Relaxed surfaces of In2Ni2O7 (Fd-3m)

Miller indices refer to the conventional cell with roughly a = 9.6 Å. A slab's termination, or an adsorbate's site, needn't be the most stable one. Unless it was free, the lattice is the bulk crystal's, which may come from another functional.

A (110) slab (12 In, 12 Ni and 42 O atoms), relaxed in r2SCAN:
66
Lattice="6.7836 0 0 0 9.5934 0 0 0 24.5153" pbc="T T F"
O 0.066 1.15 6.031
O 3.192 1.237 6.106
In 5.038 1.974 6.055
O 4.581 8.769 6.134
Ni 1.617 1.836 6.331
O 5.745 8.339 6.508
O 5.095 3.599 7.348
O 1.689 8.839 7.41
O 1.723 3.153 7.492
O 1.689 5.944 7.496
Ni 3.44 9.589 7.593
Ni 6.719 9.586 7.602
O 5.065 6.254 7.663
In 3.41 4.894 7.847
In 6.741 4.922 7.843
O 5.081 0.788 7.885
O 3.674 8.372 8.938
O 0.347 1.243 8.997
O 3.031 1.21 9.021
O 6.505 8.401 8.995
In 1.698 7.345 9.112
Ni 1.701 2.425 9.299
In 5.104 2.466 9.325
Ni 5.084 7.192 9.321
O 0.282 3.636 9.595
O 3.129 3.614 9.606
O 3.65 6.081 9.69
O 6.523 6.091 9.693
In 0.016 0.015 11.008
In 3.378 0.024 11.008
O 5.093 1.24 11.008
O 1.682 1.674 11.008
O 5.095 4.102 11.008
Ni 0.016 4.843 11.008
Ni 3.385 4.836 11.008
O 1.701 5.566 11.008
O 5.066 8.051 11.008
O 1.706 8.369 11.008
O 3.65 6.082 12.325
O 6.523 6.091 12.323
O 0.282 3.636 12.421
O 3.129 3.614 12.41
Ni 1.701 2.425 12.717
In 5.104 2.466 12.691
Ni 5.084 7.192 12.695
In 1.698 7.346 12.904
O 0.347 1.243 13.019
O 3.032 1.211 12.994
O 6.505 8.401 13.02
O 3.674 8.372 13.077
O 5.081 0.788 14.131
In 3.41 4.894 14.169
In 6.741 4.922 14.173
O 5.065 6.254 14.353
Ni 3.44 9.589 14.422
Ni 6.719 9.586 14.413
O 1.722 3.153 14.524
O 1.689 5.944 14.52
O 1.689 8.839 14.606
O 5.095 3.599 14.668
O 5.746 8.339 15.507
Ni 1.618 1.836 15.685
O 3.193 1.237 15.91
O 4.581 8.768 15.882
O 0.067 1.15 15.984
In 5.038 1.975 15.961

A (110) slab with H added as an adsorbate (1 H, 12 In, 12 Ni and 42 O atoms, net moment 1 μB), relaxed in r2SCAN with the first 16 atoms held:
67
Lattice="6.7836 0 0 0 9.5934 0 0 0 24.5153" pbc="T T F"
O 0.066 1.15 6.031
O 3.192 1.237 6.106
In 5.038 1.974 6.055
O 4.581 8.769 6.134
Ni 1.617 1.836 6.331
O 5.745 8.339 6.508
O 5.095 3.599 7.348
O 1.689 8.839 7.41
O 1.723 3.153 7.492
O 1.689 5.944 7.496
Ni 3.44 9.589 7.593
Ni 6.719 9.586 7.602
O 5.065 6.254 7.663
In 3.41 4.894 7.847
In 6.741 4.922 7.843
O 5.081 0.788 7.885
O 3.671 8.354 8.921
O 0.349 1.246 9.001
O 3.039 1.224 9.032
O 6.516 8.378 8.97
In 1.702 7.342 9.097
Ni 1.702 2.432 9.31
In 5.099 2.468 9.341
Ni 5.086 7.195 9.32
O 0.283 3.647 9.603
O 3.116 3.634 9.613
O 3.643 6.087 9.728
O 6.524 6.088 9.731
O 5.086 8.073 10.948
O 5.102 1.223 11.01
O 1.686 1.644 11.013
O 5.084 4.073 11.005
Ni 3.387 4.824 11.045
Ni 6.777 4.82 11.048
O 1.706 8.348 10.986
In 0.014 9.574 10.988
In 3.391 9.583 10.976
O 1.691 5.556 11.117
O 0.25 3.561 12.408
O 3.121 3.575 12.394
O 3.715 5.978 12.451
O 6.444 5.976 12.458
In 5.094 2.35 12.746
Ni 1.701 2.4 12.693
Ni 5.086 7.209 12.688
In 1.701 7.207 12.827
O 0.347 1.193 13.024
O 3.092 1.25 13.007
O 3.642 8.338 13.013
O 6.548 8.342 13.036
O 5.104 0.593 14.245
In 3.355 4.762 14.218
In 6.778 4.771 14.228
Ni 0.061 9.532 14.4
Ni 3.371 9.528 14.368
O 1.701 3.198 14.486
O 1.742 8.786 14.521
O 1.676 5.914 14.561
O 5.075 3.44 14.686
O 5.03 6.066 14.786
H 5.025 6.621 15.573
Ni 1.846 1.93 15.728
O 6.35 8.266 15.752
O 0.273 1.164 15.921
In 5.127 1.739 16
O 3.276 0.949 16.107
O 5.543 8.7 16.633

A (110) slab with H added as an adsorbate (1 H, 12 In, 12 Ni and 42 O atoms, net moment 1 μB), relaxed in r2SCAN with the first 16 atoms held:
67
Lattice="6.7836 0 0 0 9.5934 0 0 0 24.5153" pbc="T T F"
O 0.066 1.15 6.031
O 3.192 1.237 6.106
In 5.038 1.974 6.055
O 4.581 8.769 6.134
Ni 1.617 1.836 6.331
O 5.745 8.339 6.508
O 5.095 3.599 7.348
O 1.689 8.839 7.41
O 1.723 3.153 7.492
O 1.689 5.944 7.496
Ni 3.44 9.589 7.593
Ni 6.719 9.586 7.602
O 5.065 6.254 7.663
In 3.41 4.894 7.847
In 6.741 4.922 7.843
O 5.081 0.788 7.885
O 3.68 8.365 8.938
O 0.349 1.24 9.011
O 3.037 1.215 9.046
O 6.501 8.395 8.995
In 1.7 7.364 9.08
Ni 1.701 2.427 9.311
In 5.1 2.455 9.34
Ni 5.083 7.191 9.324
O 0.277 3.633 9.59
O 3.126 3.617 9.605
O 3.645 6.081 9.692
O 6.525 6.087 9.694
In 3.378 0.044 11.048
O 5.095 1.249 11.041
O 1.679 1.674 11.035
O 5.09 4.091 10.992
Ni 0 4.829 11.003
Ni 3.393 4.829 11.008
O 1.696 5.551 11.038
O 5.072 8.057 11.005
O 1.707 8.393 10.961
In 0.013 0.025 11.056
O 3.664 6.072 12.317
O 6.504 6.063 12.315
O 0.253 3.629 12.422
O 3.141 3.623 12.418
Ni 1.694 2.444 12.728
In 1.695 7.23 12.719
Ni 5.091 7.196 12.68
In 5.09 2.43 12.76
O 3.033 1.236 13.045
O 6.525 8.36 13.036
O 0.355 1.242 13.064
O 3.667 8.371 13.057
In 3.414 4.927 14.172
In 6.756 4.929 14.177
O 5.083 0.792 14.261
O 5.087 6.287 14.364
O 1.698 3.267 14.504
O 1.695 6.043 14.52
Ni 3.458 9.575 14.482
Ni 6.732 9.578 14.484
O 5.082 3.619 14.718
O 1.718 8.797 14.725
H 1.722 8.006 15.287
Ni 1.683 2.011 15.775
O 4.524 8.426 15.927
O 5.774 8.369 15.853
In 5.072 1.991 16.019
O 3.223 1.176 16.078
O 0.141 1.221 16.154

A (110) slab with H added as an adsorbate (1 H, 12 In, 12 Ni and 42 O atoms, net moment 3 μB), relaxed in r2SCAN with the first 16 atoms held:
67
Lattice="6.7836 0 0 0 9.5934 0 0 0 24.5153" pbc="T T F"
O 0.066 1.15 6.031
O 3.192 1.237 6.106
In 5.038 1.974 6.055
O 4.581 8.769 6.134
Ni 1.617 1.836 6.331
O 5.745 8.339 6.508
O 5.095 3.599 7.348
O 1.689 8.839 7.41
O 1.723 3.153 7.492
O 1.689 5.944 7.496
Ni 3.44 9.589 7.593
Ni 6.719 9.586 7.602
O 5.065 6.254 7.663
In 3.41 4.894 7.847
In 6.741 4.922 7.843
O 5.081 0.788 7.885
O 3.68 8.369 8.939
O 0.354 1.232 9.009
O 3.043 1.226 9.039
O 6.503 8.386 8.994
In 1.705 7.36 9.083
Ni 1.7 2.429 9.309
In 5.093 2.458 9.34
Ni 5.078 7.188 9.327
O 0.266 3.627 9.591
O 3.115 3.626 9.611
O 3.639 6.082 9.694
O 6.509 6.077 9.704
In 0.013 0.009 11.018
In 3.385 0.048 11.042
O 5.107 1.251 11.041
O 1.692 1.682 11.02
O 5.071 4.088 11.012
Ni 3.37 4.84 11.016
Ni 6.77 4.816 11.013
O 1.678 5.557 11.029
O 5.063 8.049 11.002
O 1.722 8.387 10.969
O 6.484 6.028 12.34
O 3.642 6.092 12.332
O 0.247 3.605 12.431
O 3.093 3.652 12.43
Ni 1.698 2.435 12.729
In 5.059 2.46 12.746
In 1.684 7.216 12.722
Ni 5.096 7.195 12.691
O 0.387 1.186 13.004
O 3.074 1.255 13.015
O 6.527 8.331 13.006
O 3.714 8.412 13.083
In 6.74 4.899 14.215
In 3.406 4.951 14.189
O 5.166 0.874 14.325
Ni 6.777 0.025 14.399
O 5.088 6.324 14.383
Ni 3.51 0.029 14.476
O 1.656 3.21 14.523
O 1.675 6.034 14.52
O 5.026 3.633 14.65
O 1.751 8.842 14.661
H 1.724 8.121 15.31
O 6.059 8.619 15.844
O 3.133 1.237 15.915
Ni 1.525 2.083 15.916
O 4.784 8.526 15.963
In 5.017 2.069 16.079
O 0.048 2.342 16.838

A (110) slab (12 In, 12 Ni and 42 O atoms), relaxed in r2SCAN with the first 16 atoms held:
66
Lattice="6.7836 0 0 0 9.5934 0 0 0 24.5153" pbc="T T F"
O 0.066 1.15 6.031
O 3.192 1.237 6.106
In 5.038 1.974 6.055
O 4.581 8.769 6.134
Ni 1.617 1.836 6.331
O 5.745 8.339 6.508
O 5.095 3.599 7.348
O 1.689 8.839 7.41
O 1.723 3.153 7.492
O 1.689 5.944 7.496
Ni 3.44 9.589 7.593
Ni 6.719 9.586 7.602
O 5.065 6.254 7.663
In 3.41 4.894 7.847
In 6.741 4.922 7.843
O 5.081 0.788 7.885
O 3.675 8.374 8.942
O 0.349 1.24 8.998
O 3.035 1.217 9.017
O 6.507 8.395 8.99
In 1.7 7.344 9.108
Ni 1.701 2.428 9.297
In 5.097 2.467 9.328
Ni 5.086 7.19 9.322
O 0.276 3.634 9.594
O 3.121 3.621 9.608
O 3.649 6.082 9.694
O 6.519 6.087 9.698
In 0.02 0.021 10.979
In 3.386 0.01 11.003
O 5.091 1.242 11.014
O 1.7 1.68 10.998
O 5.082 4.099 11.011
Ni 0.008 4.836 11.014
Ni 3.374 4.839 11.015
O 1.692 5.569 11.014
O 5.086 8.044 11.005
O 1.702 8.368 11.005
O 3.653 6.087 12.332
O 6.518 6.063 12.346
O 0.265 3.612 12.413
O 3.095 3.636 12.426
Ni 1.688 2.418 12.712
In 5.062 2.481 12.695
Ni 5.092 7.189 12.702
In 1.712 7.321 12.887
O 0.367 1.199 12.967
O 3.041 1.222 12.982
O 3.693 8.404 13.039
O 6.506 8.363 13.037
O 5.128 0.852 14.193
In 3.432 4.931 14.187
In 6.749 4.871 14.21
Ni 6.783 0.013 14.35
Ni 3.449 0.046 14.396
O 5.11 6.284 14.37
O 1.623 3.127 14.518
O 1.693 5.94 14.515
O 5.032 3.595 14.615
O 1.703 8.87 14.567
O 4.541 8.47 15.603
O 3.109 1.224 15.831
Ni 1.473 1.976 15.849
O 5.776 8.852 15.837
In 5.017 1.985 16.01
O 0.033 2.347 16.76
